Relaxed structures from a DFT study of Fe on Ga's site at the threading mixed (a+c) dislocation in GaN (P63mc)

They can include metastable forms and reference structures, such as a clean host or a free molecule. Learned potentials proposed many of the starting structures, and made any amorphous part.

The defect in the dipole's cell (FeGa335N336, charge +1, net moment 4 μB), relaxed in r2SCAN:
672
Lattice="19.2073 -19.3712 2.4399 18.9034 19.3712 -3.2153 0 0 10.3674" pbc="T T T"
N 16.955 11.994 -1.875
N 21.717 9.214 -1.772
N 20.17 11.985 -1.761
N 23.339 11.994 -1.79
N 15.472 14.844 -1.828
N 18.722 14.77 -1.669
Ga 13.681 10.154 -1.559
N 21.918 14.762 -1.641
Ga 28.05 7.468 -1.465
N 17.443 17.575 -1.46
Ga 26.455 10.167 -1.356
N 20.62 17.536 -1.442
Ga 16.897 10.114 -1.282
Ga 15.34 12.942 -1.331
Ga 24.924 7.424 -1.183
Ga 23.305 10.158 -1.173
Ga 24.939 12.916 -1.181
Ga 26.641 4.717 -1.099
Ga 18.554 7.349 -1.142
Ga 21.767 7.388 -1.08
Ga 20.12 10.132 -1.15
Ga 18.575 12.898 -1.136
Ga 21.776 12.906 -1.091
Ga 17.153 15.7 -1.015
Ga 20.346 4.614 -0.91
Ga 23.526 4.649 -0.929
Ga 20.358 15.672 -0.946
Ga 28.589 2.099 -0.802
Ga 35.308 0.985 -0.667
Ga 32.156 1.292 -0.665
Ga 25.456 1.915 -0.686
Ga 19.078 18.453 -0.727
Ga 19.143 1.825 -0.621
Ga 22.302 1.868 -0.627
Ga 30.296 -0.525 -0.514
Ga 21.061 -0.924 -0.294
Ga 24.219 -0.889 -0.323
Ga 27.352 -0.807 -0.345
N 7.072 4.638 -0.287
N 32.546 4.818 -0.329
Ga 12.847 0.54 -0.127
Ga 34.167 3.79 -0.15
N 10.348 4.572 -0.117
N 8.86 7.392 -0.069
Ga 26.216 -3.637 0.016
Ga 9.875 0.84 0.028
Ga 3.554 0.918 0.04
Ga 6.723 0.91 0.033
N 31.324 -4.399 0.118
N 10.525 10.203 0.092
Ga 29.493 -3.581 0.235
N 12.119 7.32 0.214
Ga 16.796 -3.791 0.321
Ga 5.436 3.693 0.255
Ga 8.648 3.661 0.325
N 13.712 4.406 0.397
N 29.573 4.812 0.369
Ga 7.208 6.465 0.448
N 13.724 10.175 0.414
N 28.002 7.469 0.478
Ga 11.923 3.573 0.553
Ga 10.427 6.408 0.634
N 15.332 7.279 0.586
N 26.414 10.182 0.59
N 15.375 12.966 0.637
Ga 31.278 -6.308 0.721
N 12.203 -4.761 0.733
N 16.92 10.121 0.684
Ga 15.403 -6.572 0.843
Ga 31.202 4.083 0.813
N 26.617 4.688 0.845
N 18.572 7.329 0.822
N 24.906 7.416 0.763
N 20.12 10.134 0.808
N 23.285 10.165 0.778
N 18.573 12.918 0.825
N 24.896 12.945 0.768
N 10.644 -7.426 0.898
N 17.137 4.503 0.928
N 21.77 7.374 0.875
Ga 12.083 9.198 0.859
N 21.751 12.928 0.863
N 17.129 15.729 0.946
N 33.476 -1.657 0.983
N 23.538 4.622 1.023
Ga 13.674 6.283 1.012
Ga 29.623 6.623 0.972
N 20.32 15.704 1.01
Ga 13.852 -9.247 1.092
N 28.631 2.02 1.145
N 20.373 4.581 1.051
Ga 28.025 9.281 1.092
Ga 13.699 12.045 1.063
N 7.552 -7.387 1.244
Ga 13.846 -4.049 1.192
Ga 33.116 -3.546 1.227
Ga 15.281 9.167 1.183
N 19.031 18.493 1.227
Ga 12.277 -6.571 1.346
N 9.222 -4.662 1.271
N 35.325 1.039 1.294
N 32.193 1.357 1.272
N 19.173 1.78 1.338
N 22.337 1.834 1.329
N 25.493 1.875 1.27
Ga 26.513 6.535 1.345
Ga 16.938 11.976 1.341
N 30.293 -0.564 1.401
N 16.014 1.633 1.353
Ga 16.958 6.398 1.402
Ga 18.515 9.197 1.401
Ga 24.885 9.251 1.355
Ga 23.341 11.993 1.443
Ga 15.456 14.792 1.379
Ga 10.693 -9.222 1.523
N 6.156 -4.608 1.495
Ga 28.215 3.852 1.472
Ga 23.381 6.481 1.531
Ga 21.722 9.226 1.458
Ga 20.159 11.976 1.465
N 11.197 -1.981 1.564
N 24.249 -0.925 1.632
N 27.377 -0.857 1.605
Ga 15.618 3.504 1.592
Ga 20.198 6.451 1.551
Ga 18.702 14.745 1.553
Ga 21.901 14.746 1.588
N 8.051 -1.848 1.681
N 14.761 -1.367 1.704
N 17.907 -1.057 1.724
N 21.088 -0.964 1.663
Ga 35.141 -0.846 1.721
Ga 18.819 3.652 1.747
Ga 25.147 3.737 1.696
Ga 9.162 -6.497 1.789
N 4.887 -1.832 1.753
Ga 32.114 -0.573 1.846
N 12.831 0.571 1.802
Ga 22.007 3.7 1.774
N 34.131 3.888 1.782
Ga 17.422 17.536 1.764
Ga 20.594 17.513 1.785
Ga 10.827 -3.818 1.853
N 23.04 -3.711 1.943
N 19.881 -3.746 2.022
N 26.247 -3.677 1.978
N 3.579 0.942 1.996
N 6.747 0.939 1.988
N 9.891 0.883 1.979
Ga 23.965 0.949 2.048
Ga 27.138 1.029 1.981
Ga 30.297 1.408 1.972
N 23.06 -14.727 2.115
Ga 7.762 -3.706 2.135
Ga 17.673 0.83 2.106
Ga 20.808 0.911 2.08
Ga 33.823 2.032 2.084
N 19.89 -14.719 2.18
N 24.826 -11.971 2.246
N 21.63 -6.484 2.188
N 24.822 -6.461 2.167
Ga 4.627 -3.692 2.25
N 29.511 -3.575 2.177
Ga 14.652 0.577 2.249
N 5.462 3.718 2.213
N 21.629 -11.979 2.265
N 23.272 -9.225 2.257
N 26.488 -9.202 2.314
N 28.059 -6.408 2.315
N 16.775 -3.878 2.258
Ga 29.032 -1.692 2.333
N 8.68 3.697 2.288
N 16.774 -14.643 2.373
N 18.477 -11.959 2.432
N 20.099 -9.24 2.36
N 18.482 -6.529 2.377
Ga 19.558 -1.881 2.44
Ga 22.719 -1.84 2.383
Ga 25.878 -1.796 2.373
Ga 12.874 -1.395 2.406
Ga 9.699 -1.002 2.384
Ga 6.514 -0.931 2.446
N 7.231 6.486 2.408
Ga 19.587 -18.448 2.507
Ga 16.392 -2.031 2.534
Ga 3.341 -0.924 2.479
N 11.957 3.595 2.511
N 16.947 -9.241 2.629
N 31.116 3.742 2.616
N 10.463 6.428 2.601
Ga 21.467 -15.685 2.713
N 31.343 -6.299 2.697
Ga 21.496 -4.62 2.689
Ga 24.671 -4.587 2.662
Ga 11.559 1.699 2.712
Ga 2.031 1.846 2.721
Ga 5.202 1.849 2.703
Ga 8.378 1.816 2.72
Ga 18.33 -15.672 2.821
Ga 23.221 -12.909 2.846
N 15.345 -11.911 2.771
Ga 23.241 -7.372 2.841
N 15.345 -6.551 2.782
Ga 27.923 -4.51 2.785
N 12.119 9.193 2.832
Ga 20.063 -12.915 2.937
Ga 21.7 -10.151 2.936
Ga 24.875 -10.129 2.906
Ga 26.442 -7.334 2.894
Ga 18.393 -4.675 2.862
Ga 7.094 4.611 2.935
Ga 32.698 4.719 2.919
N 29.578 6.51 2.91
Ga 28.084 -10.119 3.03
N 13.792 -9.228 3.033
Ga 20.094 -7.403 2.953
N 13.728 -3.775 3.012
N 13.738 6.295 2.99
N 27.982 9.232 3.032
N 13.72 12.06 3.037
Ga 18.56 -10.152 3.123
Ga 29.677 -7.283 3.131
Ga 10.356 4.528 3.096
Ga 8.85 7.374 3.148
Ga 16.945 -12.869 3.183
N 12.204 -11.879 3.245
Ga 16.976 -7.424 3.244
N 33.112 -3.529 3.185
N 15.312 9.168 3.155
N 12.215 -6.521 3.286
Ga 15.32 -4.712 3.336
Ga 31.365 -4.44 3.346
N 26.466 6.487 3.288
N 24.86 9.23 3.302
Ga 10.49 10.185 3.304
N 16.958 11.991 3.308
N 28.146 3.768 3.409
N 16.985 6.378 3.369
Ga 12.081 7.292 3.423
N 18.53 9.193 3.363
N 21.717 9.215 3.412
N 20.17 11.986 3.423
N 23.339 11.994 3.394
N 15.482 14.833 3.351
Ga 15.426 -10.116 3.467
N 10.639 -9.199 3.465
N 15.545 3.52 3.526
N 20.19 6.427 3.508
N 23.352 6.449 3.482
N 18.72 14.774 3.516
N 21.916 14.764 3.543
Ga 13.842 -12.746 3.639
N 25.092 3.684 3.644
Ga 13.757 4.415 3.636
Ga 29.78 4.713 3.641
Ga 13.681 10.154 3.624
Ga 13.843 -7.43 3.685
N 9.104 -6.46 3.732
N 35.096 -0.814 3.673
N 18.777 3.623 3.705
N 21.961 3.658 3.729
Ga 28.066 7.439 3.721
N 20.613 17.541 3.742
N 17.426 17.585 3.726
N 10.733 -3.736 3.789
N 32.094 -0.536 3.787
Ga 15.299 7.284 3.797
Ga 26.46 10.158 3.83
Ga 12.271 -10.085 3.901
N 27.069 0.971 3.939
N 30.218 1.301 3.892
Ga 16.898 10.112 3.902
Ga 15.343 12.933 3.854
Ga 12.35 -4.719 3.979
N 20.754 0.862 4.033
N 23.903 0.895 4.003
N 33.82 2.107 4.028
Ga 18.554 7.348 4.042
Ga 24.927 7.424 4.001
Ga 20.12 10.133 4.034
Ga 23.306 10.158 4.011
Ga 18.575 12.899 4.048
Ga 24.941 12.913 4.003
Ga 10.709 -7.406 4.144
N 7.696 -3.659 4.081
N 17.623 0.79 4.055
Ga 17.09 4.554 4.141
Ga 26.638 4.72 4.09
Ga 21.767 7.388 4.104
Ga 21.776 12.907 4.093
N 4.575 -3.654 4.202
Ga 33.456 -1.728 4.173
N 14.615 0.55 4.182
Ga 17.15 15.704 4.17
Ga 20.357 15.674 4.238
N 22.669 -1.892 4.337
N 25.834 -1.852 4.328
N 28.97 -1.776 4.295
N 12.821 -1.323 4.342
N 9.64 -0.951 4.343
Ga 20.344 4.614 4.275
Ga 23.523 4.649 4.256
N 19.508 -1.935 4.395
N 3.287 -0.884 4.434
N 6.455 -0.885 4.402
Ga 28.567 2.083 4.386
N 19.608 -18.418 4.464
Ga 7.578 -7.384 4.487
Ga 9.252 -4.686 4.515
N 16.39 -2.11 4.485
Ga 35.297 0.981 4.521
Ga 32.122 1.349 4.451
Ga 25.449 1.913 4.494
Ga 19.07 18.456 4.457
N 21.446 -4.661 4.641
N 24.645 -4.621 4.622
Ga 30.322 -0.535 4.611
Ga 15.987 1.711 4.575
Ga 19.142 1.824 4.563
Ga 22.3 1.867 4.556
N 21.485 -15.662 4.667
Ga 6.15 -4.622 4.731
N 11.495 1.783 4.67
N 1.978 1.885 4.676
N 5.155 1.888 4.659
N 8.336 1.864 4.677
N 18.335 -15.64 4.77
N 23.23 -12.893 4.801
N 23.221 -7.387 4.796
N 18.316 -4.734 4.807
N 27.919 -4.559 4.754
Ga 11.145 -2.068 4.798
Ga 27.357 -0.811 4.831
N 32.594 4.803 4.841
N 20.055 -12.9 4.885
N 21.685 -10.149 4.886
N 24.881 -10.125 4.864
N 20.048 -7.424 4.9
N 26.448 -7.348 4.858
Ga 8.02 -1.882 4.908
Ga 14.732 -1.282 4.942
Ga 17.885 -0.994 4.946
Ga 21.06 -0.924 4.89
Ga 24.219 -0.89 4.86
N 7.072 4.638 4.897
N 28.11 -10.116 4.996
Ga 4.86 -1.854 4.981
Ga 34.194 3.805 5.033
N 16.914 -12.848 5.121
N 18.522 -10.153 5.067
N 29.717 -7.294 5.105
Ga 12.847 0.54 5.056
N 10.348 4.573 5.066
N 8.86 7.393 5.115
Ga 18.074 -17.502 5.224
N 16.904 -7.459 5.186
Ga 23.013 -3.678 5.17
Ga 26.213 -3.639 5.2
Ga 9.875 0.841 5.212
Ga 3.554 0.918 5.225
Ga 6.722 0.911 5.217
Ga 23.1 -14.753 5.345
N 15.201 -4.805 5.274
N 31.323 -4.401 5.298
Ga 19.865 -3.706 5.255
N 10.525 10.203 5.276
Ga 19.95 -14.753 5.415
N 15.365 -10.144 5.406
Ga 21.628 -6.459 5.421
Ga 24.802 -6.435 5.393
Ga 29.481 -3.572 5.405
Ga 5.437 3.693 5.439
N 12.119 7.32 5.397
Ga 21.663 -11.989 5.498
Ga 24.838 -11.981 5.472
Ga 23.278 -9.216 5.487
Ga 26.474 -9.198 5.536
Ga 28.021 -6.391 5.534
Ga 16.794 -3.793 5.505
Ga 8.648 3.662 5.509
Ga 16.858 -14.695 5.602
N 13.779 -12.823 5.565
Ga 20.126 -9.232 5.597
N 13.767 -7.471 5.625
Ga 18.501 -6.501 5.618
N 13.712 4.406 5.581
N 29.738 4.667 5.604
Ga 7.208 6.465 5.631
N 13.725 10.173 5.597
Ga 18.535 -11.977 5.671
Ga 11.923 3.573 5.737
N 28.038 7.423 5.658
N 12.209 -10.135 5.841
Ga 10.427 6.408 5.818
N 15.333 7.279 5.77
N 26.428 10.164 5.774
N 15.375 12.967 5.822
Ga 16.995 -9.251 5.872
Ga 31.275 -6.309 5.901
N 12.202 -4.766 5.917
N 24.921 7.408 5.948
N 16.921 10.121 5.868
Ga 15.419 -11.95 6.017
Ga 15.401 -6.577 6.027
Ga 31.396 3.813 6.022
N 26.646 4.675 6.032
N 18.574 7.329 6.006
Ga 12.083 9.197 6.043
N 20.122 10.133 5.992
N 23.291 10.161 5.962
N 18.574 12.917 6.008
N 21.754 12.926 6.046
N 24.901 12.938 5.952
N 10.644 -7.435 6.083
N 33.465 -1.675 6.147
N 17.138 4.503 6.112
Ga 29.669 6.53 6.117
N 21.775 7.372 6.059
N 17.129 15.73 6.13
N 20.377 4.581 6.235
N 23.547 4.62 6.208
Ga 13.675 6.283 6.195
Ga 13.701 12.041 6.248
N 20.321 15.704 6.194
Ga 13.849 -9.257 6.277
N 31.967 1.886 6.31
N 28.613 1.97 6.341
Ga 28.042 9.247 6.266
N 7.553 -7.393 6.43
Ga 13.845 -4.055 6.376
Ga 33.112 -3.596 6.378
Ga 15.282 9.167 6.367
N 19.034 18.495 6.41
Ga 12.291 -11.921 6.5
Ga 12.276 -6.576 6.531
N 9.222 -4.665 6.455
N 35.247 1.053 6.49
N 16.013 1.633 6.537
N 19.172 1.78 6.522
N 22.334 1.834 6.513
N 25.485 1.872 6.452
Ga 26.533 6.524 6.528
Ga 24.892 9.244 6.538
Ga 16.938 11.977 6.526
N 30.33 -0.572 6.558
Ga 28.255 3.821 6.625
Ga 16.959 6.397 6.586
Ga 18.517 9.197 6.585
Ga 21.725 9.224 6.642
Ga 20.161 11.975 6.649
Ga 23.344 11.99 6.627
Ga 15.454 14.794 6.567
Ga 10.698 -9.234 6.709
N 6.156 -4.609 6.68
N 11.196 -1.983 6.748
Ga 20.201 6.45 6.735
Ga 23.388 6.479 6.714
Ga 18.703 14.743 6.737
N 21.088 -0.964 6.847
N 24.25 -0.925 6.816
N 27.377 -0.857 6.785
Ga 15.619 3.504 6.776
Ga 21.902 14.745 6.772
N 4.885 -1.832 6.937
N 8.05 -1.849 6.865
N 14.761 -1.367 6.888
N 17.907 -1.057 6.908
Ga 35.12 -0.84 6.908
Ga 18.821 3.653 6.93
Ga 25.161 3.735 6.877
Ga 17.431 17.535 6.949
Ga 9.164 -6.502 6.973
Ga 10.827 -3.82 7.037
N 12.83 0.57 6.986
Ga 22.011 3.7 6.958
N 34.105 3.924 6.977
Ga 20.597 17.513 6.969
N 23.04 -3.711 7.127
Ga 32.045 -0.898 7.115
Ga 30.263 1.311 7.133
N 18.018 -17.458 7.181
N 19.88 -3.746 7.206
N 26.246 -3.677 7.162
N 3.57 0.944 7.181
N 6.744 0.939 7.172
N 9.89 0.882 7.163
Ga 23.959 0.95 7.232
Ga 27.116 1.024 7.173
N 23.062 -14.726 7.299
Ga 7.763 -3.708 7.318
N 29.503 -3.557 7.344
Ga 17.672 0.83 7.289
Ga 20.806 0.912 7.264
Ga 33.736 2.081 7.256
N 19.897 -14.719 7.365
N 21.631 -11.978 7.449
N 24.827 -11.971 7.43
N 23.273 -9.224 7.441
N 21.63 -6.484 7.372
N 24.822 -6.461 7.351
N 16.774 -3.879 7.442
Ga 4.627 -3.692 7.434
Ga 14.652 0.577 7.433
N 5.458 3.718 7.397
N 16.797 -14.639 7.544
N 20.1 -9.24 7.544
N 26.489 -9.201 7.498
N 28.062 -6.404 7.499
Ga 29.005 -1.694 7.522
N 8.678 3.697 7.472
N 18.482 -11.957 7.615
N 18.48 -6.53 7.561
Ga 19.558 -1.881 7.624
Ga 22.718 -1.841 7.566
Ga 25.875 -1.8 7.556
Ga 12.874 -1.397 7.59
Ga 9.699 -1.002 7.568
Ga 6.513 -0.931 7.63
N 7.23 6.486 7.591
Ga 19.586 -18.451 7.692
Ga 16.392 -2.032 7.718
Ga 3.337 -0.924 7.664
N 11.956 3.595 7.695
N 16.945 -9.243 7.813
Ga 24.67 -4.588 7.846
N 10.463 6.428 7.784
Ga 21.47 -15.686 7.898
N 31.345 -6.301 7.879
Ga 21.496 -4.62 7.873
Ga 11.558 1.699 7.895
Ga 2.019 1.847 7.905
Ga 5.198 1.849 7.887
Ga 8.376 1.816 7.904
Ga 18.336 -15.673 8.003
Ga 23.222 -12.909 8.03
N 15.345 -11.919 7.957
Ga 23.241 -7.372 8.025
N 15.342 -6.553 7.966
Ga 18.393 -4.675 8.045
Ga 27.927 -4.506 7.967
N 31.208 3.994 7.956
N 12.119 9.194 8.016
Ga 20.066 -12.915 8.119
Ga 21.701 -10.151 8.119
Ga 24.876 -10.128 8.09
Ga 20.094 -7.403 8.136
Ga 26.443 -7.332 8.078
Ga 7.093 4.611 8.119
N 29.557 6.568 8.057
Ga 28.085 -10.119 8.214
N 13.79 -9.234 8.216
N 13.726 -3.777 8.195
Fe 32.734 4.791 8.17
N 13.738 6.295 8.173
N 27.977 9.249 8.209
N 13.72 12.06 8.22
Ga 18.56 -10.151 8.306
Ga 29.678 -7.282 8.316
N 33.113 -3.528 8.348
Ga 10.355 4.528 8.279
Ga 8.85 7.374 8.331
N 15.311 9.168 8.338
Ga 16.949 -12.867 8.36
N 12.226 -11.902 8.438
Ga 16.974 -7.426 8.426
N 12.214 -6.525 8.47
Ga 15.319 -4.713 8.52
Ga 31.388 -4.455 8.547
N 26.469 6.487 8.474
N 18.529 9.194 8.546
N 24.86 9.23 8.485
Ga 10.491 10.185 8.488
Ga 15.422 -10.126 8.646
N 10.646 -9.212 8.648
N 28.158 3.761 8.561
N 16.985 6.378 8.552
Ga 12.081 7.292 8.607
N 15.545 3.52 8.71
N 20.19 6.427 8.692
N 23.352 6.447 8.664
Ga 13.852 -12.815 8.812
N 25.098 3.683 8.825
Ga 13.758 4.415 8.82
Ga 29.694 4.832 8.824
Ga 13.842 -7.435 8.868
N 9.107 -6.466 8.915
N 35.103 -0.811 8.855
N 18.778 3.623 8.888
N 21.963 3.658 8.912
N 10.733 -3.738 8.972
N 32.087 -0.584 8.967
Ga 15.299 7.285 8.981
Ga 12.275 -10.106 9.084
N 27.085 0.979 9.129
N 30.269 1.329 9.078
Ga 12.349 -4.722 9.163
N 17.624 0.791 9.239
N 20.757 0.863 9.217
N 23.909 0.898 9.188
N 33.798 2.098 9.208
Ga 10.71 -7.416 9.326
N 7.697 -3.661 9.264
Ga 17.09 4.554 9.325
N 4.577 -3.656 9.385
Ga 33.491 -1.73 9.406
N 14.615 0.551 9.366
N 22.669 -1.891 9.521
N 25.834 -1.849 9.51
N 28.963 -1.762 9.468
N 12.821 -1.324 9.526
N 9.641 -0.952 9.527
N 19.509 -1.934 9.579
N 3.289 -0.884 9.618
N 6.456 -0.886 9.585
N 19.581 -18.412 9.651
Ga 7.584 -7.396 9.668
Ga 9.252 -4.69 9.698
N 16.391 -2.108 9.668
N 21.448 -4.66 9.825
N 24.647 -4.62 9.806
Ga 15.988 1.711 9.759
N 5.155 1.888 9.842
N 21.477 -15.661 9.852
Ga 6.152 -4.627 9.914
N 27.925 -4.553 9.938
N 11.495 1.782 9.853
N 1.978 1.886 9.858
N 8.336 1.864 9.86
N 18.314 -15.634 9.956
N 23.23 -12.893 9.984
N 24.882 -10.125 10.048
N 23.222 -7.386 9.979
N 26.45 -7.346 10.041
N 18.318 -4.731 9.99
Ga 11.145 -2.069 9.981
N 20.055 -12.9 10.069
N 21.686 -10.149 10.07
N 20.05 -7.422 10.083
Ga 8.021 -1.883 10.091
Ga 14.733 -1.282 10.125
Ga 17.886 -0.993 10.129
N 28.11 -10.116 10.179
Ga 4.862 -1.856 10.165
N 16.917 -12.839 10.303
N 18.524 -10.15 10.25
N 29.719 -7.293 10.289
Ga 18.04 -17.495 10.405
N 16.908 -7.451 10.369
Ga 19.867 -3.704 10.438
Ga 23.014 -3.677 10.354
Ga 23.096 -14.754 10.528
N 15.203 -4.8 10.457
Ga 19.94 -14.753 10.599
N 15.371 -10.125 10.587
Ga 21.629 -6.458 10.604
Ga 24.803 -6.434 10.577
Ga 21.663 -11.989 10.682
Ga 24.838 -11.981 10.656
Ga 23.279 -9.215 10.671
Ga 26.475 -9.198 10.72
Ga 28.023 -6.39 10.718
Ga 16.843 -14.679 10.796
N 13.79 -12.78 10.767
Ga 20.128 -9.23 10.781
N 13.769 -7.463 10.808
Ga 18.504 -6.496 10.801
Ga 18.538 -11.972 10.854
N 12.209 -10.112 11.023
Ga 17.001 -9.241 11.054
Ga 15.435 -11.923 11.197
Ga 12.276 -11.894 11.672
N 18.018 -17.453 12.358
